Relaxed structures from a DFT study of these cases:
- HfCl4 adsorbed on a full inhibitor layer of pyridine (bound by pyridine → C5H4N* + ½ H2; 4.5 per nm²) on bare TiN(100)
- the reaction HfCl4 → HfCl3* + Cl* at a full inhibitor layer of pyridine (bound by pyridine → C5H4N* + ½ H2; 4.5 per nm²) on bare TiN(100)
- HfCl4 adsorbed on a full inhibitor layer of pyridine (bound by pyridine → C5H4N* + ½ H2; 4.5 per nm²), less one molecule per cell, on bare TiN(100)
- the reaction HfCl4 → HfCl3* + Cl* at a full inhibitor layer of pyridine (bound by pyridine → C5H4N* + ½ H2; 4.5 per nm²), less one molecule per cell, on bare TiN(100)

They can include metastable forms and reference structures, such as a clean host or a free molecule. Learned potentials proposed many of the starting structures, and made any amorphous part.

A slab (C40Cl4H32HfN88Ti80), relaxed in r2SCAN+rVV10 with the first 80 atoms held:
245
Lattice="13.3585 0 0 0 13.3585 0 0 0 30" pbc="T T F"
N 0 0 6
N 6.679 0 6
Ti 4.676 0.668 6
Ti 11.355 0.668 6
N 2.672 1.336 6
N 9.351 1.336 6
Ti 0.668 2.004 6
Ti 7.347 2.004 6
N 5.343 2.672 6
N 12.023 2.672 6
Ti 3.34 3.34 6
Ti 10.019 3.34 6
N 1.336 4.008 6
N 8.015 4.008 6
Ti 6.011 4.676 6
Ti 12.691 4.676 6
N 4.008 5.343 6
N 10.687 5.343 6
Ti 2.004 6.011 6
Ti 8.683 6.011 6
N 0 6.679 6
N 6.679 6.679 6
Ti 4.676 7.347 6
Ti 11.355 7.347 6
N 2.672 8.015 6
N 9.351 8.015 6
Ti 0.668 8.683 6
Ti 7.347 8.683 6
N 5.343 9.351 6
N 12.023 9.351 6
Ti 3.34 10.019 6
Ti 10.019 10.019 6
N 1.336 10.687 6
N 8.015 10.687 6
Ti 6.011 11.355 6
Ti 12.691 11.355 6
N 4.008 12.023 6
N 10.687 12.023 6
Ti 2.004 12.691 6
Ti 8.683 12.691 6
Ti 0 0 8.112
Ti 6.679 0 8.112
N 4.676 0.668 8.112
N 11.355 0.668 8.112
Ti 2.672 1.336 8.112
Ti 9.351 1.336 8.112
N 0.668 2.004 8.112
N 7.347 2.004 8.112
Ti 5.343 2.672 8.112
Ti 12.023 2.672 8.112
N 3.34 3.34 8.112
N 10.019 3.34 8.112
Ti 1.336 4.008 8.112
Ti 8.015 4.008 8.112
N 6.011 4.676 8.112
N 12.691 4.676 8.112
Ti 4.008 5.343 8.112
Ti 10.687 5.343 8.112
N 2.004 6.011 8.112
N 8.683 6.011 8.112
Ti 0 6.679 8.112
Ti 6.679 6.679 8.112
N 4.676 7.347 8.112
N 11.355 7.347 8.112
Ti 2.672 8.015 8.112
Ti 9.351 8.015 8.112
N 0.668 8.683 8.112
N 7.347 8.683 8.112
Ti 5.343 9.351 8.112
Ti 12.023 9.351 8.112
N 3.34 10.019 8.112
N 10.019 10.019 8.112
Ti 1.336 10.687 8.112
Ti 8.015 10.687 8.112
N 6.011 11.355 8.112
N 12.691 11.355 8.112
Ti 4.008 12.023 8.112
Ti 10.687 12.023 8.112
N 2.004 12.691 8.112
N 8.683 12.691 8.112
Ti 4.676 0.655 10.237
Ti 11.372 0.677 10.224
N 9.35 1.339 10.25
Ti 7.33 2.003 10.229
N 5.337 2.665 10.246
N 12.029 2.682 10.249
Ti 10.024 3.353 10.234
N 8.025 4.015 10.244
Ti 6.033 4.666 10.222
Ti 12.712 4.67 10.228
N 4.003 5.329 10.246
Ti 1.976 6.006 10.223
Ti 8.662 6.039 10.226
N 6.674 6.676 10.238
N 13.355 6.683 10.242
Ti 4.683 7.341 10.227
Ti 11.366 7.372 10.248
N 2.675 8.007 10.244
Ti 0.674 8.68 10.229
Ti 7.362 8.684 10.237
Ti 3.316 10.021 10.231
Ti 10.011 10.037 10.24
N 1.331 10.686 10.241
Ti 12.688 11.348 10.235
Ti 6.025 11.375 10.248
N 4.006 12.017 10.246
N 10.684 12.034 10.242
Ti 8.672 12.673 10.236
N 6.682 0.003 10.257
N 2.671 1.321 10.266
Ti 0.666 1.993 10.254
Ti 3.329 3.299 10.252
N 1.34 3.993 10.252
N 10.69 5.358 10.252
N 9.358 8.028 10.257
N 5.341 9.356 10.253
N 12.02 9.356 10.257
N 8.012 10.684 10.259
Ti 1.994 12.698 10.25
N 13.356 13.356 10.261
N 4.686 0.662 12.235
Ti 9.359 1.357 12.236
Ti 4.003 5.328 12.228
Ti 10.695 5.368 12.238
N 0.674 8.675 12.218
Ti 5.334 9.34 12.24
N 12.676 11.37 12.231
N 11.339 0.732 12.263
N 0.684 1.955 12.318
N 7.39 2.044 12.268
N 5.982 4.643 12.275
N 12.687 4.726 12.273
N 2.026 5.96 12.268
N 8.716 6.043 12.28
Ti 2.685 7.997 12.349
N 7.302 8.652 12.272
N 10.044 10.042 12.325
N 1.964 12.654 12.313
Ti 6.696 0.027 12.441
Ti 5.338 2.668 12.36
Ti 12.014 2.709 12.422
N 3.339 3.325 12.444
N 10.026 3.362 12.42
Ti 1.347 3.977 12.369
Ti 8.032 4.033 12.351
Ti 0.017 6.695 12.423
Ti 6.657 6.662 12.397
N 4.671 7.33 12.401
N 11.359 7.355 12.435
Ti 9.345 8.033 12.376
Ti 12.024 9.367 12.385
N 3.339 10.008 12.408
Ti 1.341 10.672 12.418
Ti 7.994 10.681 12.434
N 6.012 11.349 12.421
Ti 4.016 11.997 12.351
Ti 10.66 12.033 12.401
N 8.678 12.708 12.41
Ti 13.319 13.349 12.401
Ti 2.682 1.285 12.468
N 5.73 2.082 14.419
N 0.67 3.674 14.428
N 7.746 4.749 14.426
C 6.973 5.887 14.434
N 2.111 7.569 14.395
N 12.696 9.751 14.413
C 0.586 10.301 14.437
N 3.774 12.582 14.395
C 11.257 12.551 14.422
C 3.136 0.431 14.515
C 6.467 0.924 14.471
C 12.748 3.173 14.462
C 0.844 7.046 14.452
N 8.898 8.646 14.458
C 8.206 9.833 14.466
N 12.517 13.083 14.476
H 4.744 10.97 15.239
H 3.84 8.167 15.341
H 4.833 3.668 15.384
H 2.345 4.35 15.423
H 11.021 9.14 15.429
C 5.427 2.769 15.524
H 8.794 3.31 15.473
C 1.343 3.944 15.547
H 9.678 7.043 15.505
C 2.848 7.75 15.494
C 12.015 9.539 15.542
C 4.227 11.902 15.454
C 13.033 0.107 15.646
H 0.681 0.501 15.618
C 8.18 4.203 15.564
C 9.138 7.983 15.596
H 9.516 12.057 15.553
C 10.51 12.483 15.599
C 6.989 0.565 15.718
C 12.155 3.018 15.718
C 6.547 6.373 15.672
C 0.325 6.775 15.719
H 5.921 7.259 15.698
C 7.698 10.275 15.692
C 1.146 10.577 15.684
H 2.136 11.004 15.731
H 7.091 11.174 15.709
C 2.946 0.898 15.82
H 11.145 2.625 15.779
H 12.676 6.379 15.8
H 7.643 13.063 15.783
H 2.456 1.852 15.968
C 12.336 0.024 16.841
C 5.856 2.384 16.781
C 0.808 3.735 16.808
C 7.822 4.703 16.806
C 2.379 7.447 16.759
C 8.732 8.448 16.836
C 12.53 9.819 16.793
C 4.047 12.342 16.751
C 11.037 12.902 16.814
C 3.376 0.186 16.932
C 6.686 1.277 16.873
C 12.861 3.277 16.888
C 6.959 5.787 16.863
C 1.078 6.971 16.869
C 7.973 9.609 16.881
C 0.455 10.34 16.863
H 5.576 2.966 17.65
H 3.006 7.608 17.627
H 4.422 11.759 17.584
H 1.397 3.953 17.69
H 8.138 4.177 17.698
H 8.97 7.883 17.728
H 11.928 9.634 17.675
H 10.449 12.838 17.725
H 12.809 0.353 17.758
H 7.09 0.968 17.832
H 6.63 6.178 17.82
H 0.656 6.748 17.844
H 7.599 9.987 17.827
H 0.91 10.572 17.821
H 3.211 0.58 17.931
H 12.404 3.095 17.854
Cl 11.102 6.057 18.235
Cl 9.886 2.474 19.002
Hf 10.117 4.649 19.776
Cl 8.07 5.503 20.437
Cl 11.499 4.577 21.619

A slab (C40Cl4H32HfN88Ti80), relaxed in r2SCAN+rVV10 with the first 80 atoms held:
245
Lattice="13.3585 0 0 0 13.3585 0 0 0 30" pbc="T T F"
N 0 0 6
N 6.679 0 6
Ti 4.676 0.668 6
Ti 11.355 0.668 6
N 2.672 1.336 6
N 9.351 1.336 6
Ti 0.668 2.004 6
Ti 7.347 2.004 6
N 5.343 2.672 6
N 12.023 2.672 6
Ti 3.34 3.34 6
Ti 10.019 3.34 6
N 1.336 4.008 6
N 8.015 4.008 6
Ti 6.011 4.676 6
Ti 12.691 4.676 6
N 4.008 5.343 6
N 10.687 5.343 6
Ti 2.004 6.011 6
Ti 8.683 6.011 6
N 0 6.679 6
N 6.679 6.679 6
Ti 4.676 7.347 6
Ti 11.355 7.347 6
N 2.672 8.015 6
N 9.351 8.015 6
Ti 0.668 8.683 6
Ti 7.347 8.683 6
N 5.343 9.351 6
N 12.023 9.351 6
Ti 3.34 10.019 6
Ti 10.019 10.019 6
N 1.336 10.687 6
N 8.015 10.687 6
Ti 6.011 11.355 6
Ti 12.691 11.355 6
N 4.008 12.023 6
N 10.687 12.023 6
Ti 2.004 12.691 6
Ti 8.683 12.691 6
Ti 0 0 8.112
Ti 6.679 0 8.112
N 4.676 0.668 8.112
N 11.355 0.668 8.112
Ti 2.672 1.336 8.112
Ti 9.351 1.336 8.112
N 0.668 2.004 8.112
N 7.347 2.004 8.112
Ti 5.343 2.672 8.112
Ti 12.023 2.672 8.112
N 3.34 3.34 8.112
N 10.019 3.34 8.112
Ti 1.336 4.008 8.112
Ti 8.015 4.008 8.112
N 6.011 4.676 8.112
N 12.691 4.676 8.112
Ti 4.008 5.343 8.112
Ti 10.687 5.343 8.112
N 2.004 6.011 8.112
N 8.683 6.011 8.112
Ti 0 6.679 8.112
Ti 6.679 6.679 8.112
N 4.676 7.347 8.112
N 11.355 7.347 8.112
Ti 2.672 8.015 8.112
Ti 9.351 8.015 8.112
N 0.668 8.683 8.112
N 7.347 8.683 8.112
Ti 5.343 9.351 8.112
Ti 12.023 9.351 8.112
N 3.34 10.019 8.112
N 10.019 10.019 8.112
Ti 1.336 10.687 8.112
Ti 8.015 10.687 8.112
N 6.011 11.355 8.112
N 12.691 11.355 8.112
Ti 4.008 12.023 8.112
Ti 10.687 12.023 8.112
N 2.004 12.691 8.112
N 8.683 12.691 8.112
Ti 4.675 0.655 10.238
Ti 11.372 0.676 10.223
N 9.35 1.338 10.249
Ti 7.329 2.003 10.228
N 5.336 2.666 10.246
N 12.028 2.681 10.248
Ti 10.024 3.353 10.233
N 8.024 4.015 10.243
Ti 6.032 4.666 10.222
Ti 12.712 4.67 10.229
N 4.003 5.328 10.247
Ti 1.975 6.006 10.223
Ti 8.662 6.039 10.226
N 6.674 6.676 10.238
N 13.355 6.683 10.242
Ti 4.682 7.34 10.227
Ti 11.366 7.372 10.249
N 2.675 8.007 10.243
Ti 0.673 8.679 10.229
Ti 7.362 8.683 10.237
Ti 3.316 10.021 10.23
Ti 10.01 10.036 10.241
N 1.331 10.686 10.241
Ti 12.688 11.348 10.236
Ti 6.025 11.374 10.248
N 4.006 12.017 10.246
N 10.683 12.034 10.242
Ti 8.672 12.673 10.235
N 6.681 0.003 10.257
N 2.671 1.321 10.266
Ti 0.666 1.993 10.253
Ti 3.328 3.299 10.252
N 1.339 3.993 10.252
N 10.69 5.358 10.252
N 9.358 8.028 10.257
N 5.341 9.355 10.253
N 12.019 9.356 10.257
N 8.011 10.684 10.259
Ti 1.993 12.698 10.25
N 13.355 13.355 10.261
N 4.686 0.662 12.235
Ti 9.358 1.356 12.236
Ti 4.001 5.328 12.229
Ti 10.695 5.368 12.239
N 0.673 8.674 12.219
Ti 5.334 9.34 12.24
N 12.675 11.37 12.232
N 11.338 0.73 12.263
N 0.684 1.955 12.317
N 7.389 2.043 12.268
Ti 8.033 4.031 12.349
N 5.982 4.643 12.275
N 12.687 4.725 12.273
N 2.026 5.96 12.268
N 8.716 6.042 12.28
Ti 2.686 7.998 12.348
N 7.302 8.652 12.272
N 10.044 10.042 12.326
N 1.964 12.654 12.314
Ti 6.695 0.027 12.441
Ti 5.338 2.669 12.359
Ti 12.011 2.707 12.418
N 3.338 3.325 12.445
N 10.025 3.362 12.418
Ti 1.345 3.975 12.37
Ti 0.019 6.694 12.424
Ti 6.656 6.659 12.398
N 4.671 7.33 12.4
N 11.359 7.355 12.435
Ti 9.343 8.033 12.377
Ti 12.022 9.366 12.386
N 3.339 10.008 12.408
Ti 1.34 10.672 12.417
Ti 7.994 10.683 12.434
N 6.011 11.349 12.421
Ti 4.014 11.996 12.351
Ti 10.66 12.034 12.402
N 8.677 12.707 12.409
Ti 13.321 13.349 12.401
Ti 2.683 1.286 12.468
N 5.733 2.085 14.418
N 0.659 3.669 14.432
N 7.751 4.748 14.423
C 6.975 5.884 14.437
N 2.115 7.571 14.393
N 12.697 9.751 14.414
C 0.588 10.3 14.437
N 3.775 12.584 14.395
C 11.258 12.553 14.425
C 3.139 0.433 14.515
C 6.468 0.926 14.473
C 12.737 3.169 14.456
C 0.85 7.045 14.453
N 8.897 8.648 14.46
C 8.205 9.836 14.466
N 12.518 13.084 14.475
H 4.744 10.971 15.238
H 3.849 8.169 15.333
H 4.84 3.678 15.376
H 2.327 4.339 15.444
H 11.022 9.139 15.429
C 5.433 2.778 15.519
H 8.82 3.318 15.46
H 9.676 7.045 15.508
C 2.857 7.752 15.489
C 12.017 9.537 15.543
C 4.231 11.905 15.453
C 13.04 0.106 15.642
H 0.689 0.501 15.609
C 1.323 3.936 15.557
C 8.2 4.206 15.557
C 9.137 7.986 15.598
H 9.52 12.063 15.564
C 10.516 12.487 15.605
C 6.991 0.572 15.722
C 12.131 3.017 15.705
C 6.555 6.364 15.678
C 0.335 6.776 15.723
H 5.924 7.246 15.712
C 7.699 10.28 15.693
C 1.149 10.573 15.685
H 2.14 10.998 15.732
H 7.092 11.179 15.709
C 2.956 0.904 15.82
H 11.12 2.625 15.755
H 12.687 6.377 15.807
H 7.643 13.069 15.789
H 2.468 1.86 15.968
C 12.348 0.026 16.84
C 5.866 2.4 16.777
C 0.774 3.73 16.813
C 7.855 4.706 16.803
C 2.393 7.447 16.756
C 8.733 8.453 16.838
C 12.532 9.814 16.793
C 4.058 12.348 16.75
C 11.048 12.907 16.818
C 3.391 0.195 16.931
C 6.694 1.291 16.872
C 12.825 3.278 16.882
C 6.982 5.782 16.866
C 1.092 6.971 16.87
C 7.975 9.615 16.882
C 0.458 10.334 16.863
H 5.592 2.988 17.643
H 3.024 7.606 17.621
H 4.437 11.767 17.582
H 1.356 3.948 17.7
H 8.194 4.189 17.692
H 8.971 7.889 17.729
H 11.931 9.629 17.675
H 10.463 12.845 17.731
H 12.826 0.354 17.755
H 7.1 0.987 17.832
H 12.355 3.101 17.843
H 6.659 6.173 17.825
H 0.674 6.746 17.846
H 7.602 9.994 17.829
H 0.913 10.564 17.822
H 3.233 0.591 17.93
Cl 11.149 6.099 18.263
Cl 9.913 2.601 19.253
Hf 10.137 4.819 19.895
Cl 8.076 5.723 20.433
Cl 11.477 4.891 21.769

A slab (C40Cl4H32HfN88Ti80), relaxed in r2SCAN+rVV10 with the first 80 atoms held:
245
Lattice="13.3585 0 0 0 13.3585 0 0 0 30" pbc="T T F"
N 0 0 6
N 6.679 0 6
Ti 4.676 0.668 6
Ti 11.355 0.668 6
N 2.672 1.336 6
N 9.351 1.336 6
Ti 0.668 2.004 6
Ti 7.347 2.004 6
N 5.343 2.672 6
N 12.023 2.672 6
Ti 3.34 3.34 6
Ti 10.019 3.34 6
N 1.336 4.008 6
N 8.015 4.008 6
Ti 6.011 4.676 6
Ti 12.691 4.676 6
N 4.008 5.343 6
N 10.687 5.343 6
Ti 2.004 6.011 6
Ti 8.683 6.011 6
N 0 6.679 6
N 6.679 6.679 6
Ti 4.676 7.347 6
Ti 11.355 7.347 6
N 2.672 8.015 6
N 9.351 8.015 6
Ti 0.668 8.683 6
Ti 7.347 8.683 6
N 5.343 9.351 6
N 12.023 9.351 6
Ti 3.34 10.019 6
Ti 10.019 10.019 6
N 1.336 10.687 6
N 8.015 10.687 6
Ti 6.011 11.355 6
Ti 12.691 11.355 6
N 4.008 12.023 6
N 10.687 12.023 6
Ti 2.004 12.691 6
Ti 8.683 12.691 6
Ti 0 0 8.112
Ti 6.679 0 8.112
N 4.676 0.668 8.112
N 11.355 0.668 8.112
Ti 2.672 1.336 8.112
Ti 9.351 1.336 8.112
N 0.668 2.004 8.112
N 7.347 2.004 8.112
Ti 5.343 2.672 8.112
Ti 12.023 2.672 8.112
N 3.34 3.34 8.112
N 10.019 3.34 8.112
Ti 1.336 4.008 8.112
Ti 8.015 4.008 8.112
N 6.011 4.676 8.112
N 12.691 4.676 8.112
Ti 4.008 5.343 8.112
Ti 10.687 5.343 8.112
N 2.004 6.011 8.112
N 8.683 6.011 8.112
Ti 0 6.679 8.112
Ti 6.679 6.679 8.112
N 4.676 7.347 8.112
N 11.355 7.347 8.112
Ti 2.672 8.015 8.112
Ti 9.351 8.015 8.112
N 0.668 8.683 8.112
N 7.347 8.683 8.112
Ti 5.343 9.351 8.112
Ti 12.023 9.351 8.112
N 3.34 10.019 8.112
N 10.019 10.019 8.112
Ti 1.336 10.687 8.112
Ti 8.015 10.687 8.112
N 6.011 11.355 8.112
N 12.691 11.355 8.112
Ti 4.008 12.023 8.112
Ti 10.687 12.023 8.112
N 2.004 12.691 8.112
N 8.683 12.691 8.112
Ti 11.355 0.687 10.215
N 2.669 1.322 10.248
Ti 0.664 2 10.242
N 5.34 2.672 10.241
N 12.024 2.68 10.242
Ti 3.34 3.298 10.231
Ti 10.011 3.325 10.232
N 1.34 3.996 10.249
Ti 6.028 4.64 10.229
Ti 12.708 4.667 10.213
N 4.006 5.336 10.242
N 10.685 5.353 10.24
Ti 1.978 6.003 10.23
Ti 8.655 6.04 10.216
N 0.001 6.679 10.228
Ti 4.69 7.36 10.232
Ti 11.376 7.374 10.23
N 9.354 8.025 10.246
Ti 0.685 8.678 10.223
N 12.031 9.354 10.247
Ti 3.331 10.013 10.245
Ti 10.02 10.026 10.223
N 1.34 10.685 10.234
Ti 12.686 11.348 10.233
N 10.686 12.031 10.232
Ti 2.007 12.692 10.238
N 13.354 0 10.252
Ti 4.685 0.698 10.261
N 9.337 1.333 10.259
Ti 7.32 2.02 10.251
N 8.024 4.017 10.254
N 6.672 6.673 10.251
N 2.678 8.004 10.263
Ti 7.344 8.697 10.255
N 5.336 9.353 10.271
N 8.015 10.692 10.252
Ti 5.998 11.347 10.25
N 4.005 12.029 10.276
N 6.681 13.354 10.264
Ti 8.692 12.683 10.406
N 11.339 0.713 12.25
Ti 4.001 5.318 12.213
Ti 10.694 5.367 12.216
N 8.722 6.057 12.247
N 0.685 8.663 12.216
N 12.711 11.354 12.23
Ti 6.63 0.028 12.338
N 4.706 0.709 12.286
Ti 9.377 1.379 12.341
N 0.669 1.971 12.318
N 7.344 2.029 12.332
N 3.311 3.324 12.343
N 6.008 4.658 12.26
N 12.68 4.714 12.264
N 2.027 5.953 12.273
N 7.318 8.651 12.298
N 10.071 10.02 12.275
N 5.995 11.339 12.324
N 1.962 12.671 12.298
Ti 13.325 0.019 12.362
Ti 2.693 1.328 12.411
Ti 12.012 2.713 12.417
N 10.026 3.385 12.364
Ti 1.302 3.982 12.371
Ti 8.033 4.044 12.367
Ti 0.002 6.675 12.392
Ti 6.675 6.681 12.432
N 4.663 7.305 12.364
N 11.362 7.348 12.425
Ti 2.663 7.987 12.391
Ti 9.375 8.04 12.359
Ti 5.327 9.34 12.415
Ti 12.054 9.333 12.374
N 3.317 10.019 12.383
Ti 8.016 10.649 12.394
Ti 1.319 10.692 12.418
Ti 3.967 11.992 12.397
Ti 10.727 11.991 12.367
N 8.703 12.67 12.551
Ti 5.354 2.755 12.785
N 0.589 3.674 14.449
N 7.961 4.86 14.425
C 0.734 6.927 14.425
N 9.071 8.739 14.409
N 12.768 9.633 14.411
C 0.607 10.291 14.434
N 12.541 13.106 14.387
C 3.105 0.621 14.462
C 12.671 3.167 14.492
C 7.122 5.947 14.478
N 1.996 7.461 14.472
C 8.409 9.959 14.527
C 11.404 12.315 14.495
N 3.608 12.71 14.474
N 4.902 3.676 14.6
Hf 8.871 12.457 14.747
Cl 9.41 1.465 14.784
Cl 5.324 9.281 14.781
Cl 6.538 13.097 14.766
C 5.711 2.658 14.854
H 3.87 5.383 15.211
H 0.694 0.792 15.283
H 9.778 7.028 15.298
H 9.375 3.702 15.367
H 2.234 4.366 15.449
H 11.303 8.645 15.434
C 13.167 0.196 15.464
C 4.43 4.508 15.531
C 8.639 4.475 15.513
C 9.338 8.006 15.483
C 12.211 9.209 15.544
C 1.255 3.931 15.571
H 12.486 6.14 15.604
C 0.13 6.558 15.627
C 2.65 7.552 15.637
H 3.645 7.976 15.59
H 4.366 11.132 15.553
C 3.948 12.126 15.631
C 2.988 1.277 15.688
H 2.643 2.296 15.694
C 6.82 6.457 15.742
C 1.184 10.532 15.679
H 2.13 11.046 15.72
H 11.097 2.631 15.843
C 12.099 3.016 15.76
H 6.126 7.284 15.811
C 7.985 10.294 15.822
C 11.062 11.928 15.794
H 7.259 11.089 15.968
H 10.333 11.125 15.957
C 6.107 2.42 16.179
H 6.814 1.64 16.429
C 0.757 3.684 16.84
C 8.405 4.997 16.773
C 0.793 6.677 16.839
C 2.092 7.16 16.843
C 9.104 8.431 16.79
C 12.743 9.443 16.795
C 12.761 13.276 16.768
C 3.306 0.669 16.892
C 12.81 3.246 16.933
C 4.698 4.259 16.861
C 7.418 5.962 16.894
C 0.586 10.129 16.862
C 11.704 12.417 16.936
C 3.795 12.733 16.866
C 8.385 9.593 16.962
C 5.556 3.204 17.177
Cl 8.545 12.988 17.265
H 13.309 0.339 17.6
H 8.961 4.619 17.622
H 4.297 4.915 17.624
H 9.425 7.815 17.619
H 1.375 3.883 17.707
H 12.232 9.072 17.675
H 3.195 1.21 17.827
H 0.304 6.387 17.764
H 2.665 7.268 17.757
H 1.06 10.34 17.816
H 4.085 12.202 17.763
H 12.344 3.066 17.897
H 7.144 6.362 17.866
H 8.104 9.956 17.943
H 11.368 12.106 17.916
H 5.82 3.016 18.212

A slab (C40Cl4H32HfN88Ti80), relaxed in r2SCAN+rVV10 with the first 80 atoms held:
245
Lattice="13.3585 0 0 0 13.3585 0 0 0 30" pbc="T T F"
N 0 0 6
N 6.679 0 6
Ti 4.676 0.668 6
Ti 11.355 0.668 6
N 2.672 1.336 6
N 9.351 1.336 6
Ti 0.668 2.004 6
Ti 7.347 2.004 6
N 5.343 2.672 6
N 12.023 2.672 6
Ti 3.34 3.34 6
Ti 10.019 3.34 6
N 1.336 4.008 6
N 8.015 4.008 6
Ti 6.011 4.676 6
Ti 12.691 4.676 6
N 4.008 5.343 6
N 10.687 5.343 6
Ti 2.004 6.011 6
Ti 8.683 6.011 6
N 0 6.679 6
N 6.679 6.679 6
Ti 4.676 7.347 6
Ti 11.355 7.347 6
N 2.672 8.015 6
N 9.351 8.015 6
Ti 0.668 8.683 6
Ti 7.347 8.683 6
N 5.343 9.351 6
N 12.023 9.351 6
Ti 3.34 10.019 6
Ti 10.019 10.019 6
N 1.336 10.687 6
N 8.015 10.687 6
Ti 6.011 11.355 6
Ti 12.691 11.355 6
N 4.008 12.023 6
N 10.687 12.023 6
Ti 2.004 12.691 6
Ti 8.683 12.691 6
Ti 0 0 8.112
Ti 6.679 0 8.112
N 4.676 0.668 8.112
N 11.355 0.668 8.112
Ti 2.672 1.336 8.112
Ti 9.351 1.336 8.112
N 0.668 2.004 8.112
N 7.347 2.004 8.112
Ti 5.343 2.672 8.112
Ti 12.023 2.672 8.112
N 3.34 3.34 8.112
N 10.019 3.34 8.112
Ti 1.336 4.008 8.112
Ti 8.015 4.008 8.112
N 6.011 4.676 8.112
N 12.691 4.676 8.112
Ti 4.008 5.343 8.112
Ti 10.687 5.343 8.112
N 2.004 6.011 8.112
N 8.683 6.011 8.112
Ti 0 6.679 8.112
Ti 6.679 6.679 8.112
N 4.676 7.347 8.112
N 11.355 7.347 8.112
Ti 2.672 8.015 8.112
Ti 9.351 8.015 8.112
N 0.668 8.683 8.112
N 7.347 8.683 8.112
Ti 5.343 9.351 8.112
Ti 12.023 9.351 8.112
N 3.34 10.019 8.112
N 10.019 10.019 8.112
Ti 1.336 10.687 8.112
Ti 8.015 10.687 8.112
N 6.011 11.355 8.112
N 12.691 11.355 8.112
Ti 4.008 12.023 8.112
Ti 10.687 12.023 8.112
N 2.004 12.691 8.112
N 8.683 12.691 8.112
Ti 4.678 0.655 10.234
Ti 11.361 0.681 10.235
Ti 0.664 1.995 10.245
Ti 7.34 2 10.247
N 5.341 2.665 10.238
Ti 3.329 3.297 10.246
Ti 10.019 3.346 10.249
N 1.34 3.991 10.248
Ti 6.038 4.664 10.217
Ti 12.708 4.664 10.23
N 4.004 5.33 10.24
Ti 1.974 6.004 10.22
Ti 8.665 6.034 10.225
N 6.676 6.678 10.223
N 13.357 6.679 10.242
Ti 4.68 7.344 10.219
Ti 11.368 7.368 10.244
N 2.675 8.008 10.238
Ti 0.675 8.679 10.225
Ti 7.364 8.689 10.226
N 5.341 9.359 10.247
Ti 3.314 10.023 10.223
Ti 10.009 10.038 10.239
N 1.33 10.687 10.24
Ti 12.685 11.347 10.234
Ti 6.029 11.379 10.246
N 4.007 12.017 10.239
N 10.682 12.034 10.245
Ti 1.994 12.7 10.241
N 6.683 0.006 10.271
N 13.35 -0.001 10.251
N 2.671 1.321 10.268
N 9.349 1.338 10.274
N 12.025 2.681 10.262
N 8.025 4.013 10.264
N 10.689 5.355 10.254
N 9.359 8.027 10.252
N 12.02 9.354 10.254
N 8.013 10.691 10.264
Ti 8.674 12.684 10.255
N 4.674 0.66 12.233
Ti 4.001 5.342 12.219
Ti 10.691 5.379 12.242
N 0.679 8.669 12.21
Ti 5.337 9.34 12.231
N 12.686 11.359 12.22
N 11.33 0.724 12.269
Ti 9.363 1.349 12.304
N 0.681 1.953 12.317
N 7.386 2.043 12.295
Ti 5.331 2.691 12.339
N 5.979 4.649 12.266
N 12.696 4.727 12.278
N 2.034 5.958 12.258
N 8.712 6.045 12.287
Ti 2.684 8.019 12.342
N 7.302 8.659 12.264
N 10.045 10.034 12.319
Ti 4.014 11.98 12.338
N 1.965 12.656 12.304
Ti 13.315 0.029 12.374
N 3.34 3.323 12.433
N 10.029 3.375 12.431
Ti 1.367 3.949 12.364
Ti 8.026 4.047 12.391
Ti 0.038 6.669 12.423
Ti 6.654 6.681 12.363
N 4.668 7.339 12.382
N 11.363 7.351 12.434
Ti 9.339 8.035 12.367
Ti 12.031 9.326 12.378
N 3.337 10.008 12.396
Ti 1.313 10.696 12.423
Ti 7.992 10.689 12.445
N 6.01 11.353 12.423
Ti 10.683 12.001 12.421
N 8.666 12.701 12.418
Ti 6.672 0.043 12.486
Ti 2.697 1.257 12.484
Ti 12.011 2.737 12.457
N 5.628 2.166 14.379
N 0.754 3.604 14.43
C 6.88 5.99 14.392
N 2.13 7.587 14.383
N 8.912 8.628 14.44
N 12.745 9.585 14.403
C 0.553 10.295 14.439
C 11.429 12.332 14.392
N 3.778 12.49 14.386
N 12.572 13.119 14.375
C 6.268 0.963 14.515
C 12.781 3.269 14.492
N 7.642 4.856 14.497
C 0.908 6.969 14.451
C 8.234 9.822 14.475
C 3.141 0.333 14.558
H 4.737 10.829 15.143
H 4.802 3.87 15.196
H 3.824 8.3 15.31
H 0.555 0.925 15.394
Cl 9.641 1.267 15.399
C 5.275 2.918 15.424
H 2.539 3.996 15.381
H 9.653 6.976 15.435
H 11.289 8.531 15.392
C 4.211 11.743 15.408
C 13.072 0.253 15.495
C 1.492 3.75 15.533
C 6.356 6.565 15.548
H 5.748 7.458 15.456
C 2.888 7.773 15.467
C 12.183 9.12 15.521
C 9.153 7.935 15.558
C 10.99 11.858 15.631
H 8.586 3.497 15.735
C 7.968 4.387 15.707
C 0.476 6.562 15.713
C 7.773 10.259 15.721
C 1.076 10.601 15.696
H 10.155 11.168 15.664
C 6.574 0.578 15.822
H 11.116 3.225 15.836
C 12.19 3.325 15.761
H 12.866 6.081 15.807
H 1.964 11.209 15.756
H 7.199 11.176 15.771
C 2.932 0.714 15.89
H 7.134 13.027 15.989
H 2.451 1.66 16.097
C 5.529 2.535 16.725
C 2.505 7.341 16.724
C 4.003 12.097 16.726
C 0.967 3.611 16.807
C 6.65 6.049 16.803
C 1.265 6.728 16.843
C 8.786 8.386 16.814
C 12.703 9.36 16.777
C 11.617 12.23 16.816
C 12.623 13.234 16.76
C 6.208 1.343 16.922
C 12.951 3.463 16.92
C 7.504 4.963 16.883
C 8.062 9.568 16.893
C 0.488 10.141 16.865
C 3.33 13.287 16.964
H 5.23 3.17 17.55
H 4.357 11.462 17.528
H 13.218 0.144 17.62
H 3.152 7.502 17.577
Hf 10.386 0.816 17.689
H 1.613 3.7 17.672
H 6.247 6.504 17.702
H 9.023 7.796 17.69
H 12.211 8.952 17.651
H 11.4 11.715 17.75
H 7.786 4.529 17.831
H 0.914 6.386 17.811
H 0.91 10.398 17.833
H 6.457 1.011 17.923
H 12.473 3.46 17.894
H 7.73 9.949 17.853
H 3.142 0.26 17.981
Cl 9.739 2.979 18.384
Cl 8.661 12.762 18.388
Cl 11.7 0.563 19.672
